Relaxed point defects in Bi2Ti4O11 (C2/c)

Each is one defect in a periodic cell, named by the atoms that it adds and removes. Nearby atoms may have rearranged, and its site needn't be the most stable one. Unless it was free, the lattice is the bulk crystal's, which may come from another functional.

O in place of one Bi atom (Bi11O67Ti24, charge -2, atomic moments summing to 0.9 μB), loosely relaxed in r2SCAN:
102
Lattice="7.3363 -5.7069 0.0081 7.3363 5.7069 0.0081 -0.8034 0 14.9788" pbc="T T T"
Ti 9.425 -0.924 0.231
Ti 9.42 2.867 0.236
Ti 2.13 0.965 0.277
O 9.352 -2.852 0.511
O 2.034 -0.96 0.505
O 9.355 0.946 0.491
O 6.495 -2.882 1.096
O 6.457 0.884 1.124
O 6.484 4.769 1.085
O 3.87 -2.882 1.262
O 11.196 -0.895 1.269
O 3.858 1.007 1.264
O 8.318 -0.942 1.845
O 8.22 2.81 1.761
O 8.373 -4.772 1.931
Ti 7.984 0.942 2.132
Ti 8.013 -2.862 2.161
Ti 8.017 4.747 2.175
Bi 4.422 2.951 2.542
Bi 4.371 -1.224 2.705
Bi 11.807 0.84 2.744
O 2.331 -1.382 3.215
O 9.755 -2.661 3.258
O 9.772 0.965 3.348
O 7.056 -2.725 3.725
O 7.038 4.68 3.722
O 7.125 0.987 3.777
O 4.372 -2.904 4.187
O 11.718 -0.967 4.174
O 3.557 0.51 4.173
O 4.514 1.411 4.351
Bi 9.645 -1.163 4.851
Bi 9.623 2.823 4.9
Ti 6.27 -2.84 5.405
Ti 6.272 4.76 5.403
O 5.803 -0.915 5.526
Ti 6.337 0.951 5.452
O 5.897 -4.742 5.561
O 5.967 2.862 5.676
O 10.409 -2.631 6.332
O 3.055 -1.232 6.342
O 10.414 0.998 6.322
O 7.792 -2.751 6.361
O 7.819 0.894 6.442
O 7.785 4.726 6.379
O 5.031 -2.855 7.028
O 12.318 -0.923 7.019
O 4.912 0.956 7.002
Ti 4.752 -0.921 7.216
Ti 12.143 0.979 7.247
Ti 4.795 2.886 7.249
Ti 9.093 -2.893 7.722
Ti 1.745 -0.948 7.695
Ti 9.129 0.925 7.809
O 1.582 0.939 7.994
O 8.971 -0.964 8.079
O 8.945 2.832 8.064
O 6.094 -0.962 8.59
O 6.079 2.857 8.637
O 6.084 -4.774 8.653
O 3.494 -0.905 8.798
O 10.849 0.916 8.805
O 3.483 2.754 8.769
O 7.995 -2.87 9.421
O 7.998 4.747 9.43
O 7.993 0.939 9.461
Ti 7.607 -4.761 9.606
Ti 7.591 -0.964 9.582
Ti 7.609 2.862 9.597
Bi 4.147 -2.594 10.169
Bi 11.505 -0.716 10.218
Bi 4.171 1.157 10.167
O 2.122 0.967 10.844
O 9.45 -0.933 10.868
O 9.444 2.881 10.858
O 6.697 -1.041 11.227
O 6.721 2.773 11.244
O 6.751 -4.847 11.261
O 11.363 0.982 11.643
O 4.017 2.877 11.648
O 4.005 -0.94 11.656
Bi 9.304 -2.611 12.322
Bi 1.945 -0.702 12.317
Bi 9.306 1.202 12.318
Ti 5.865 -4.752 12.879
Ti 5.832 -0.948 12.854
Ti 5.832 2.832 12.855
O 5.467 4.741 13.047
O 5.475 -2.863 13.052
O 5.452 0.937 13.061
O 9.974 -1.002 13.731
O 2.629 0.899 13.726
O 9.977 2.809 13.727
O 7.365 -0.966 13.834
O 7.372 2.832 13.828
O 7.359 -4.777 13.89
O 11.837 0.941 14.448
O 4.496 -0.975 14.462
O 4.509 2.837 14.486
Ti 4.414 -2.869 14.74
Ti 11.766 -0.954 14.737
Ti 4.381 0.927 14.783

O in place of one Bi atom (Bi11O67Ti24, charge -4, atomic moments summing to 0.9 μB), loosely relaxed in r2SCAN:
102
Lattice="7.3363 -5.7069 0.0081 7.3363 5.7069 0.0081 -0.8034 0 14.9788" pbc="T T T"
Ti 9.488 -0.924 0.213
Ti 2.152 0.987 0.22
Ti 9.515 2.882 0.223
O 9.307 0.97 0.416
O 9.397 -2.83 0.515
O 2.113 -0.933 0.467
O 6.598 4.832 1.047
O 6.58 -2.863 1.103
O 3.902 -2.956 1.194
O 11.262 -0.775 1.223
O 6.485 0.922 1.211
O 3.895 1.011 1.282
O 8.369 2.861 1.816
O 8.432 -4.742 1.915
O 8.428 -0.925 1.901
Ti 8.081 0.967 2.123
Ti 8.118 -2.857 2.174
Ti 8.101 4.778 2.188
Bi 4.516 -0.929 2.695
Bi 11.94 0.846 2.739
Bi 4.569 2.675 2.859
O 9.853 -2.753 3.321
O 2.464 -1.106 3.259
O 9.907 0.974 3.28
O 7.087 4.643 3.686
O 7.181 -2.721 3.752
O 7.351 1.025 3.821
O 4.673 0.833 4.026
O 4.497 -2.753 4.147
O 11.757 -0.915 4.155
Bi 9.697 -1.055 4.748
Bi 9.723 2.919 4.787
Ti 6.237 0.985 5.315
Ti 6.261 -2.847 5.351
O 5.712 2.838 5.414
O 5.787 -4.712 5.468
Ti 6.449 4.774 5.454
O 5.926 -0.921 5.615
O 0.643 0.029 6.1
O 10.388 -2.511 6.321
O 3.088 -1.188 6.262
O 10.391 0.95 6.283
O 7.876 3.747 6.33
O 7.74 -2.839 6.419
O 7.712 1.061 6.497
O 4.857 0.985 6.928
O 4.95 -2.856 7.031
O 12.517 -0.931 7
Ti 4.758 -0.894 7.175
Ti 12.151 0.963 7.207
Ti 4.781 2.88 7.205
Ti 1.662 -0.862 7.524
Ti 9.083 -2.831 7.695
Ti 9.065 0.943 7.712
O 8.864 -0.928 8.039
O 1.661 1.027 8.092
O 9.285 2.834 8.299
O 6.147 2.78 8.508
O 6.105 -4.678 8.604
O 6.014 -0.936 8.643
O 3.419 -0.747 8.702
O 3.53 2.861 8.745
O 10.867 0.764 8.751
O 7.919 4.757 9.233
O 7.998 -2.822 9.472
O 7.995 0.97 9.455
Ti 7.618 -4.734 9.581
Ti 7.557 -0.926 9.576
Ti 7.589 2.874 9.593
Bi 3.804 -2.709 9.798
Bi 4.122 1.039 10.12
Bi 11.548 -0.801 10.228
O 9.488 -0.924 10.861
O 2.092 0.926 10.853
O 9.309 2.933 10.959
O 6.747 -4.876 11.232
O 6.626 2.878 11.171
O 6.778 -0.906 11.269
O 4.041 -0.926 11.572
O 11.362 1.003 11.591
O 3.993 2.837 11.65
Bi 9.298 -2.658 12.276
Bi 2.053 -0.798 12.381
Bi 9.357 1.136 12.356
Ti 5.858 -4.737 12.839
Ti 5.842 -0.956 12.839
Ti 5.857 2.872 12.863
O 5.454 4.759 13.023
O 5.518 -2.85 13.062
O 5.497 0.957 13.098
O 9.988 -1.026 13.711
O 2.687 0.984 13.745
O 10.028 2.851 13.683
O 7.428 2.889 13.771
O 7.377 -4.758 13.872
O 7.353 -0.972 13.882
O 11.858 0.956 14.408
O 4.499 -0.95 14.466
O 4.595 2.857 14.515
Ti 4.458 -2.862 14.802
Ti 11.789 -0.935 14.81
Ti 4.432 0.964 14.79

Ti in place of one O atom (Bi12O65Ti25, charge +2, atomic moments summing to 1.8 μB), loosely relaxed in r2SCAN:
102
Lattice="7.3363 -5.7069 0.0081 7.3363 5.7069 0.0081 -0.8034 0 14.9788" pbc="T T T"
Ti 2.143 0.976 0.243
Ti 9.474 -0.92 0.266
Ti 9.465 2.867 0.265
O 9.343 -2.85 0.508
O 2.022 -0.948 0.505
O 9.326 0.957 0.501
O 6.481 4.755 1.147
O 6.473 -2.844 1.164
O 6.46 0.95 1.183
O 3.879 -2.852 1.252
O 11.219 -0.901 1.26
O 3.881 0.968 1.267
O 8.398 -4.754 1.92
O 8.421 -0.948 1.948
O 8.411 2.856 1.937
Ti 8.018 -2.859 2.094
Ti 8.006 0.947 2.116
Ti 8.017 4.755 2.096
Bi 4.586 -1.122 2.564
Bi 11.934 0.765 2.588
Bi 4.613 2.631 2.597
O 9.907 -2.895 3.325
O 2.556 -0.984 3.322
O 9.906 0.934 3.323
O 7.225 -2.775 3.783
O 7.247 1.032 3.798
O 7.202 4.785 3.769
O 4.47 -2.85 4.101
O 11.799 -0.961 4.105
O 4.508 0.914 4.08
Bi 9.722 -1.17 4.728
Bi 2.471 0.749 4.742
Bi 9.712 2.647 4.72
Ti 6.156 -2.806 5.263
Ti 6.158 4.706 5.267
Ti 6.266 0.95 5.376
O 5.903 -4.748 5.535
O 5.913 -0.948 5.569
O 5.877 2.854 5.557
O 10.375 -2.78 6.226
O 3.061 -0.88 6.241
O 10.302 0.998 6.23
O 7.74 4.863 6.435
O 7.731 -2.99 6.455
O 7.705 0.955 6.473
O 4.881 -2.843 6.946
O 4.93 0.954 6.922
Ti 7.294 -4.775 7.017
O 12.232 -0.939 6.969
Ti 4.807 2.866 7.248
Ti 4.834 -0.935 7.254
Ti 11.958 0.972 7.269
Ti 9.167 -2.782 7.774
Ti 1.853 -1.048 7.76
Ti 9.013 0.942 7.754
O 8.905 -0.95 8.031
O 8.89 2.837 8.018
O 6.199 -4.734 8.55
O 6.128 -0.989 8.597
O 6.077 2.887 8.612
O 3.468 2.566 8.695
O 3.511 -0.928 8.771
O 10.802 0.913 8.808
O 0.727 -0.915 9.423
O 8.106 -2.885 9.499
O 7.986 0.956 9.501
Ti 7.617 -0.955 9.632
Ti 7.594 2.894 9.606
Ti 7.734 -4.746 9.812
Bi 4.173 -2.622 10.248
Bi 11.536 -0.646 10.309
Bi 4.214 1.139 10.276
O 9.452 -0.886 10.899
O 2.104 0.92 10.87
O 9.434 2.918 10.869
O 6.556 -4.885 11.206
O 6.701 -1.058 11.244
O 6.712 2.813 11.243
O 4.006 2.885 11.643
O 4.023 -0.938 11.685
O 11.308 1.04 11.684
Bi 9.298 -2.574 12.333
Bi 9.22 1.206 12.281
Bi 1.975 -0.799 12.391
Ti 5.851 -4.755 12.922
Ti 5.875 -0.959 12.891
Ti 5.864 2.86 12.878
O 5.43 4.748 13.047
O 5.482 -2.863 13.079
O 5.477 0.945 13.062
O 9.992 -0.996 13.749
O 9.986 2.826 13.73
O 7.414 -4.786 13.819
O 2.675 0.889 13.75
O 7.398 -0.964 13.857
O 7.385 2.864 13.855
O 4.539 -0.967 14.509
O 11.884 0.939 14.514
O 4.533 2.838 14.506
Ti 4.395 -2.878 14.728
Ti 11.731 -0.988 14.738
Ti 4.408 0.925 14.718

Ti in place of one O atom (Bi12O65Ti25, charge +4), loosely relaxed in r2SCAN:
102
Lattice="7.3363 -5.7069 0.0081 7.3363 5.7069 0.0081 -0.8034 0 14.9788" pbc="T T T"
Ti 9.472 -0.923 0.272
Ti 2.137 0.97 0.251
Ti 9.462 2.861 0.272
O 9.334 -2.855 0.516
O 2.006 -0.948 0.51
O 9.303 0.958 0.487
O 3.875 -2.859 1.248
O 6.459 -2.851 1.192
O 11.213 -0.897 1.25
O 6.433 0.961 1.213
O 6.466 4.756 1.172
O 3.874 0.946 1.273
O 8.395 -4.757 1.939
O 8.416 -0.948 1.947
O 8.423 2.854 1.952
Ti 8.016 -2.863 2.096
Ti 8 0.944 2.106
Ti 8.009 4.756 2.092
Bi 4.605 -1.088 2.511
Bi 11.936 0.8 2.537
Bi 4.622 2.623 2.555
O 9.925 -2.895 3.317
O 2.582 -0.993 3.318
O 9.918 0.934 3.297
O 7.248 -2.747 3.818
O 7.284 1.04 3.816
O 7.233 4.741 3.807
O 4.493 -2.864 4.091
O 11.828 -0.924 4.112
O 4.542 0.916 4.065
Bi 9.687 2.684 4.625
Bi 9.718 -1.164 4.675
Bi 2.498 0.75 4.727
Ti 6.1 -2.768 5.223
Ti 6.098 4.671 5.219
Ti 6.254 0.949 5.345
O 5.944 -4.745 5.584
O 5.926 -0.951 5.573
O 5.904 2.862 5.567
O 10.378 -2.751 6.232
O 3.06 -0.901 6.24
O 10.27 0.993 6.204
O 7.731 -3.041 6.497
O 7.674 0.948 6.49
O 7.746 4.948 6.483
O 4.868 -2.864 6.931
O 12.223 -0.913 6.948
O 4.925 0.957 6.916
Ti 7.247 -4.763 7.016
Ti 11.803 0.968 7.236
Ti 4.84 -0.933 7.281
Ti 4.815 2.862 7.274
Ti 9.205 -2.753 7.765
Ti 1.892 -1.083 7.757
Ti 8.939 0.938 7.761
O 8.917 -0.95 8.042
O 8.903 2.837 8.019
O 6.244 -4.738 8.488
O 6.141 -1.01 8.586
O 6.097 2.921 8.597
O 3.481 2.577 8.707
O 3.517 -0.911 8.771
O 10.822 0.915 8.785
O 0.747 -0.898 9.407
O 8.114 -2.903 9.48
O 7.974 0.957 9.498
Ti 7.62 -0.981 9.646
Ti 7.6 2.909 9.626
Ti 7.773 -4.754 9.878
Bi 4.18 -2.654 10.292
Bi 4.21 1.115 10.309
Bi 11.535 -0.719 10.361
O 9.437 -0.894 10.912
O 2.097 0.917 10.888
O 9.425 2.911 10.883
O 6.554 -4.848 11.191
O 6.683 -1.07 11.231
O 6.688 2.844 11.228
O 3.995 2.897 11.647
O 4.018 -0.941 11.695
O 11.304 1.032 11.677
Bi 9.217 1.172 12.294
Bi 9.282 -2.588 12.368
Bi 1.978 -0.852 12.432
Ti 5.852 -4.753 12.94
Ti 5.884 -0.96 12.893
Ti 5.871 2.866 12.884
O 5.422 4.755 13.031
O 5.474 -2.863 13.072
O 5.48 0.947 13.055
O 9.998 -0.99 13.748
O 9.995 2.843 13.732
O 7.417 -4.785 13.81
O 7.418 -0.977 13.832
O 2.677 0.888 13.765
O 7.399 2.878 13.836
O 4.558 -0.965 14.523
O 11.895 0.942 14.518
O 4.542 2.841 14.51
Ti 4.399 -2.872 14.721
Ti 11.725 -0.988 14.732
Ti 4.407 0.928 14.7

Ti in place of one O atom (Bi12O65Ti25, charge +6), loosely relaxed in r2SCAN:
102
Lattice="7.3363 -5.7069 0.0081 7.3363 5.7069 0.0081 -0.8034 0 14.9788" pbc="T T T"
Ti 9.413 -0.943 0.308
Ti 2.095 0.999 0.258
Ti 9.434 2.87 0.262
O 9.289 -2.838 0.519
O 2.003 -0.935 0.492
O 9.261 0.97 0.469
O 6.446 4.779 1.113
O 3.829 -2.855 1.244
O 11.172 -0.918 1.221
O 6.376 0.975 1.204
O 6.413 -2.855 1.278
O 3.842 0.96 1.285
O 8.377 2.872 1.938
O 8.395 -4.738 1.954
O 8.358 -0.94 1.957
Ti 7.987 4.778 2.037
Ti 7.959 0.963 2.061
Ti 7.976 -2.861 2.182
Bi 4.561 -0.983 2.436
Bi 11.897 0.844 2.425
Bi 4.592 2.619 2.583
O 9.887 0.954 3.235
O 9.933 -2.855 3.342
O 2.543 -1.007 3.297
O 7.202 4.843 3.726
O 7.275 1.092 3.798
O 7.304 -2.786 3.951
O 4.462 -2.886 4.058
O 11.807 -0.793 4.114
O 4.529 0.88 4.056
Bi 9.587 2.697 4.518
Bi 9.687 -1.071 4.618
Bi 2.434 0.704 4.713
Ti 6.055 4.699 5.104
Ti 5.914 -2.798 5.161
Ti 6.233 0.958 5.295
O 5.816 2.897 5.453
O 6.034 -0.951 5.629
O 6.136 -4.656 5.727
O 3.154 -0.91 6.149
O 10.318 0.959 6.202
O 10.488 -2.419 6.306
O 7.888 4.671 6.29
O 7.701 1.125 6.427
O 4.849 -2.814 6.909
O 4.97 1.021 6.946
O 12.592 -0.769 7.01
O 8.579 -4.173 7.077
Ti 7.16 -5.332 7.255
Ti 4.907 -0.866 7.286
Ti 11.859 1.057 7.286
Ti 4.969 2.917 7.28
Ti 2.019 -1.263 7.621
Ti 8.978 0.872 7.644
Ti 9.433 -2.702 7.811
O 8.765 -0.985 7.91
O 9.115 2.755 8.149
O 6.31 3.014 8.478
O 6.158 -4.516 8.603
O 6.116 -1.061 8.635
O 3.517 -0.854 8.72
O 0.752 -0.478 8.84
O 10.804 0.77 8.762
O 3.644 2.731 8.775
O 7.931 0.904 9.445
O 8.204 -2.867 9.544
Ti 7.604 -1.015 9.685
Ti 7.661 2.699 9.698
Ti 7.675 -4.618 9.913
Bi 4.044 -2.653 10.277
Bi 11.541 -0.721 10.41
Bi 4.164 1.051 10.408
O 9.421 -0.876 10.922
O 2.032 0.842 10.88
O 9.282 3.035 10.854
O 6.667 -1.083 11.247
O 6.582 2.81 11.161
O 6.579 -4.921 11.263
O 3.976 -0.968 11.716
O 11.265 1.086 11.675
O 3.928 2.866 11.673
Bi 9.251 -2.606 12.375
Bi 9.239 1.029 12.448
Bi 1.913 -0.876 12.488
Ti 5.851 -0.965 12.912
Ti 5.834 2.875 12.875
Ti 5.806 -4.745 12.986
O 12.694 -0.947 13.018
O 5.433 0.948 13.031
O 5.478 -2.857 13.124
O 9.939 -0.908 13.707
O 7.381 -0.94 13.844
O 2.634 0.941 13.773
O 9.982 2.841 13.75
O 7.372 2.903 13.796
O 7.36 -4.795 13.856
O 4.509 -0.952 14.548
O 11.835 0.952 14.532
O 4.499 2.852 14.487
Ti 4.382 -2.851 14.749
Ti 11.694 -0.989 14.726
Ti 4.365 0.949 14.666

Ti in place of one O atom (Bi12O65Ti25, charge -2), relaxed in r2SCAN:
102
Lattice="7.3363 -5.7069 0.0081 7.3363 5.7069 0.0081 -0.8034 0 14.9788" pbc="T T T"
Ti 9.415 -0.938 0.201
Ti 2.127 1 0.299
Ti 9.492 2.835 0.28
O 9.266 -2.819 0.509
O 2.018 -0.906 0.577
O 9.301 0.968 0.6
O 6.465 0.949 1.13
O 6.489 4.701 1.139
O 6.425 -2.747 1.242
O 3.874 -2.762 1.301
O 11.22 -0.943 1.291
O 3.861 1.05 1.253
O 8.336 -4.716 1.925
O 8.396 -0.93 1.976
O 8.42 2.858 1.997
Ti 7.983 -2.813 2.14
Ti 7.99 0.946 2.12
Ti 8.012 4.752 2.113
Bi 4.585 -1.153 2.669
Bi 11.915 0.707 2.701
Bi 4.595 2.678 2.663
O 9.876 -2.857 3.326
O 2.522 -0.943 3.327
O 9.869 0.907 3.375
O 7.139 4.845 3.748
O 7.242 -2.768 3.849
O 7.156 1.031 3.781
O 4.425 -2.845 4.097
O 11.754 -1.004 4.118
O 4.432 0.976 4.146
Bi 2.356 0.782 4.742
Bi 9.699 2.666 4.723
Bi 9.708 -1.171 4.8
Ti 6.28 -2.855 5.434
Ti 6.234 0.948 5.39
Ti 6.247 4.785 5.377
O 13.1 0.98 5.458
O 5.899 -0.954 5.567
O 5.924 2.879 5.583
O 10.353 -2.867 6.243
O 3.047 -0.828 6.153
O 10.293 0.992 6.177
O 7.715 0.919 6.42
O 7.731 4.978 6.38
O 7.726 -3.015 6.55
O 4.87 -2.837 6.911
O 12.161 -0.928 6.89
O 4.926 0.977 7.026
Ti 12.017 0.971 7.138
Ti 4.837 2.889 7.243
Ti 4.801 -0.952 7.271
Ti 1.772 -0.991 7.609
Ti 9.023 0.954 7.739
Ti 9.137 -2.876 7.788
O 8.874 2.881 7.907
O 8.984 -0.972 8.009
O 1.814 0.909 8.351
O 5.983 -4.794 8.468
O 6.173 -0.959 8.551
O 6.143 2.98 8.571
O 3.537 -1.15 8.71
O 10.782 1.038 8.72
O 3.571 2.943 8.774
O 8.008 0.998 9.423
O 7.908 4.834 9.41
Ti 7.423 -4.681 9.505
O 8.038 -2.841 9.51
Ti 7.647 -0.939 9.63
Ti 7.648 2.895 9.645
Ti 2.393 -0.365 10.141
Bi 4.205 -2.987 10.201
Bi 11.452 -0.942 10.187
Bi 4.636 1.22 10.188
O 9.49 3.169 10.666
O 9.441 -0.902 10.811
O 6.609 -4.582 11.183
O 6.732 -0.9 11.244
O 6.839 2.929 11.303
O 4.001 -0.925 11.582
O 4.147 2.914 11.559
O 11.288 0.983 11.661
Bi 9.254 -3.548 11.854
Bi 9.25 0.751 12.364
Bi 1.977 -0.984 12.745
Ti 5.776 -0.937 12.819
Ti 5.879 -4.737 12.893
Ti 5.863 2.917 12.883
O 12.768 -0.913 13.045
O 5.451 0.987 13.046
O 5.477 -2.844 13.103
O 7.475 -4.836 13.755
O 9.968 -0.692 13.814
O 2.657 0.975 13.752
O 7.29 -0.846 13.906
O 10.04 2.411 13.879
O 7.359 2.91 13.936
O 4.385 -0.961 14.423
O 4.499 2.887 14.464
O 12.086 0.946 14.611
Ti 4.401 0.972 14.711
Ti 4.376 -2.894 14.756
Ti 11.719 -0.938 14.766

Ti in place of one O atom (Bi12O65Ti25, charge +3, atomic moments summing to 0.9 μB), loosely relaxed in r2SCAN:
102
Lattice="7.3363 -5.7069 0.0081 7.3363 5.7069 0.0081 -0.8034 0 14.9788" pbc="T T T"
Ti 2.136 0.974 0.248
Ti 9.474 -0.923 0.266
Ti 9.464 2.862 0.262
O 9.341 -2.854 0.521
O 2.015 -0.949 0.514
O 9.321 0.956 0.495
O 6.467 -2.851 1.183
O 6.448 0.948 1.193
O 6.472 4.762 1.167
O 3.877 -2.858 1.251
O 11.216 -0.902 1.259
O 3.881 0.948 1.276
O 8.399 -4.756 1.94
O 8.418 -0.947 1.946
O 8.409 2.853 1.931
Ti 8.019 -2.859 2.095
Ti 8.005 0.946 2.107
Ti 8.018 4.751 2.089
Bi 4.585 -1.084 2.526
Bi 11.933 0.791 2.543
Bi 4.616 2.618 2.577
O 9.921 -2.89 3.327
O 2.567 -0.991 3.319
O 9.913 0.935 3.309
O 7.244 -2.749 3.809
O 7.265 1.039 3.8
O 7.223 4.737 3.792
O 4.486 -2.86 4.102
O 11.817 -0.932 4.113
O 4.523 0.907 4.071
Bi 9.719 -1.157 4.704
Bi 2.476 0.737 4.728
Bi 9.705 2.64 4.702
Ti 6.106 -2.784 5.222
Ti 6.113 4.676 5.217
Ti 6.273 0.947 5.361
O 5.93 -4.752 5.538
O 5.941 -0.954 5.573
O 5.889 2.858 5.553
O 10.373 -2.751 6.236
O 3.059 -0.895 6.238
O 10.295 0.995 6.222
O 7.714 -3.057 6.496
O 7.701 0.963 6.47
O 7.726 4.927 6.466
O 4.886 -2.843 6.933
O 4.934 0.955 6.911
Ti 7.231 -4.781 7.034
O 12.249 -0.933 6.963
Ti 4.844 -0.933 7.266
Ti 11.938 0.972 7.274
Ti 4.806 2.865 7.256
Ti 9.012 0.933 7.745
Ti 9.183 -2.768 7.775
Ti 1.881 -1.078 7.76
O 8.901 -0.953 8.02
O 8.901 2.837 8.006
O 6.174 -4.732 8.582
O 6.125 -0.997 8.6
O 6.077 2.898 8.609
O 3.467 2.565 8.696
O 3.509 -0.924 8.764
O 10.785 0.91 8.811
O 0.734 -0.901 9.384
O 8.113 -2.891 9.487
O 7.975 0.959 9.492
Ti 7.617 -0.955 9.641
Ti 7.591 2.891 9.609
Ti 7.737 -4.747 9.829
Bi 4.177 -2.638 10.27
Bi 11.537 -0.645 10.312
Bi 4.216 1.136 10.298
O 9.447 -0.882 10.895
O 2.103 0.917 10.876
O 9.427 2.922 10.867
O 6.569 -4.89 11.222
O 6.699 -1.064 11.24
O 6.708 2.83 11.235
O 4.005 2.887 11.647
O 4.023 -0.939 11.69
O 11.31 1.05 11.682
Bi 9.295 -2.567 12.334
Bi 9.217 1.207 12.285
Bi 1.975 -0.803 12.402
Ti 5.852 -4.756 12.932
Ti 5.878 -0.961 12.894
Ti 5.866 2.867 12.877
O 5.483 -2.864 13.08
O 5.478 0.946 13.057
O 5.428 4.751 13.051
O 9.992 2.829 13.732
O 7.411 -4.786 13.833
O 7.405 -0.969 13.849
O 9.995 -0.998 13.751
O 2.674 0.89 13.763
O 7.392 2.866 13.842
O 4.547 -0.967 14.516
O 11.883 0.94 14.524
O 4.542 2.838 14.514
Ti 4.397 -2.877 14.724
Ti 11.727 -0.989 14.737
Ti 4.412 0.927 14.707

Ti in place of one O atom (Bi12O65Ti25, charge +1, atomic moments summing to 0.9 μB), loosely relaxed in r2SCAN:
102
Lattice="7.3363 -5.7069 0.0081 7.3363 5.7069 0.0081 -0.8034 0 14.9788" pbc="T T T"
Ti 2.141 0.977 0.237
Ti 9.474 -0.924 0.263
Ti 9.469 2.866 0.26
O 9.348 -2.849 0.511
O 2.027 -0.949 0.507
O 9.33 0.956 0.502
O 6.485 4.755 1.138
O 6.478 -2.84 1.155
O 6.466 0.947 1.173
O 3.88 -2.848 1.254
O 11.222 -0.9 1.262
O 3.883 0.97 1.271
O 8.394 -4.752 1.913
O 8.42 -0.947 1.95
O 8.405 2.857 1.929
Ti 8.017 -2.861 2.106
Ti 8.005 0.948 2.121
Ti 8.019 4.759 2.099
Bi 4.56 -1.109 2.588
Bi 11.93 0.767 2.607
Bi 4.597 2.631 2.628
O 9.889 -2.891 3.333
O 2.536 -0.985 3.331
O 9.896 0.942 3.324
O 7.213 -2.8 3.781
O 7.231 1.023 3.791
O 7.194 4.792 3.759
O 4.464 -2.849 4.109
O 11.782 -0.968 4.097
O 4.496 0.903 4.087
Bi 9.726 -1.16 4.743
Bi 9.719 2.654 4.736
Bi 2.472 0.756 4.773
Ti 6.151 -2.825 5.284
Ti 6.171 4.713 5.28
Ti 6.269 0.954 5.392
O 5.884 -4.762 5.546
O 5.851 2.845 5.546
O 5.932 -0.959 5.582
O 10.364 -2.784 6.218
O 3.074 -0.901 6.226
O 10.31 0.991 6.23
O 7.728 4.781 6.432
O 7.732 -3.033 6.451
O 7.711 0.97 6.473
O 4.919 0.945 6.914
Ti 7.324 -4.821 7.021
O 4.876 -2.842 6.961
O 12.229 -0.95 6.982
Ti 4.798 2.866 7.235
Ti 4.839 -0.943 7.252
Ti 11.999 0.97 7.273
Ti 1.86 -1.021 7.741
Ti 9.144 -2.813 7.789
Ti 9.042 0.945 7.754
O 8.897 -0.96 8.016
O 8.895 2.837 8.014
O 6.183 -4.746 8.562
O 6.133 -0.983 8.601
O 6.073 2.873 8.607
O 3.458 2.533 8.679
O 3.519 -0.923 8.774
O 10.806 0.921 8.819
O 0.731 -0.91 9.408
O 8.118 -2.864 9.539
O 7.996 0.961 9.507
Ti 7.624 -0.943 9.626
Ti 7.6 2.899 9.583
Ti 7.73 -4.732 9.771
Bi 4.174 -2.609 10.233
Bi 11.559 -0.619 10.308
Bi 4.213 1.143 10.267
O 9.469 -0.867 10.896
O 2.115 0.92 10.871
O 9.439 2.93 10.86
O 6.552 -4.895 11.208
O 6.723 2.825 11.241
O 6.707 -1.034 11.251
O 4.013 2.884 11.635
O 4.027 -0.936 11.684
O 11.312 1.052 11.691
Bi 9.303 -2.564 12.305
Bi 9.219 1.222 12.266
Bi 1.971 -0.773 12.371
Ti 5.853 -4.752 12.907
Ti 5.874 -0.956 12.89
Ti 5.865 2.867 12.865
O 5.426 4.752 13.042
O 5.487 -2.86 13.081
O 5.474 0.95 13.057
O 9.988 -0.997 13.746
O 2.673 0.893 13.747
O 9.984 2.819 13.727
O 7.411 -4.787 13.829
O 7.393 -0.957 13.864
O 7.383 2.864 13.853
O 4.534 -0.961 14.505
O 11.879 0.942 14.519
O 4.533 2.841 14.503
Ti 4.396 -2.875 14.733
Ti 11.733 -0.983 14.739
Ti 4.407 0.932 14.723
